Monoclinic MgAg2SiTeS3 from first principles

This crystal was built from MgAg2SiTe4 (I-42m; itself a constructed crystal) by replacing 75% of the Te by S in an ordered pattern.

The geometry is from r2SCAN (VASP, 450 eV cutoff) under symmetry constraints. Single-point runs followed with the hybrid HSE06 (VASP). Values from PBEsol (VASP) follow a separate relaxation.

Computing times, on virtual CPUs of a shared Intel Xeon server
Method | k-points | One run
r2SCAN (VASP) | 6×6×6 | 5.9 min on 2 CPUs
PBEsol (VASP) | 6×6×6 | 3.8 min on 1 CPU
r2SCAN+D4 (VASP) | 6×6×6 | 6.5 min on 2 CPUs
mTASK (VASP) | 6×6×6 | 5.7 min on 2 CPUs
HSE06 (VASP) | 3×3×3 | 4.2 min on 8 CPUs
One run is the wall time to compute the 8-atom cell from scratch, at fixed geometry with those k-points, plus any analysis of its bands, orbitals and charges, which differs between methods. Semilocal runs correct the energies, forces and stresses of HSE06 (VASP) for a coarse k-mesh, and a single run's time leaves them out.

Spin-orbit coupling is left out of the properties listed below, though the crystal holds Te. The formation energy's elemental references include the S8 molecule. The HSE06 k-mesh is coarse, which can put its gap about 0.05 eV off.

The crystal is monoclinic (Cm). Its primitive cell in POSCAR format:
MgAg2SiTeS3
1.0
-0.0363 5.9287 -3.9173
-0.0363 5.9287 3.9173
4.1073 -5.9548 0
Mg Si Ag S Te
1 1 2 3 1
Direct
0.9788 0.9788 0.9784
0.5077 0.5077 0.0275
0.2149 0.797 0.49
0.797 0.2149 0.49
0.1661 0.6092 0.0015
0.6092 0.1661 0.0015
0.8269 0.8269 0.4625
0.3994 0.3994 0.5486

At 0 K, PBEsol finds no imaginary vibration at the zone centre. Its r2SCAN energy of mixing from MgAg2SiTe4 and MgAg2SiS4 in the I-42m structure is +21 meV/atom.

Band gap (eV): r2SCAN gives 1.38, HSE06 gives 1.91, PBEsol gives 0.90
Formation energy (eV/atom): r2SCAN gives −0.640, PBEsol gives −0.523
Volume per atom (Å³): r2SCAN gives 23.64, PBEsol gives 23.00
Bulk modulus (GPa): r2SCAN gives 55, PBEsol gives 56

In r2SCAN the gap is indirect; the valence edge is mainly Te p, S p and Ag d. mTASK in the program VASP disagrees on the band gap, giving 2.56 eV.